Relaxed point defects in LuRh2B2C (I4/mmm)

Each is one defect in a periodic cell, named by the atoms that it adds and removes. Nearby atoms may have rearranged, and its site needn't be the most stable one. Unless it was free, the lattice is the bulk crystal's, which may come from another functional.

One interstitial H atom (B4C2HLu2Rh4), relaxed in r2SCAN with the lattice free:
13
Lattice="3.7161 3.7161 0 -1.8557 1.8558 -5.2973 -7.4288 7.4289 -10.591" pbc="T T T"
C -7.417 11.126 -15.864
Rh -7.421 9.276 -13.239
Rh -5.567 11.13 -13.239
B -5.559 9.269 -12.07
Lu -3.702 11.127 -10.739
C -1.831 9.257 -10.535
B -1.841 9.267 -9.047
Rh -3.706 5.561 -7.925
Rh -1.852 7.415 -7.925
B 0.006 7.42 -6.716
Lu -1.841 5.55 -5.307
B 0.003 3.706 -3.784
H 1.919 5.506 -3.191
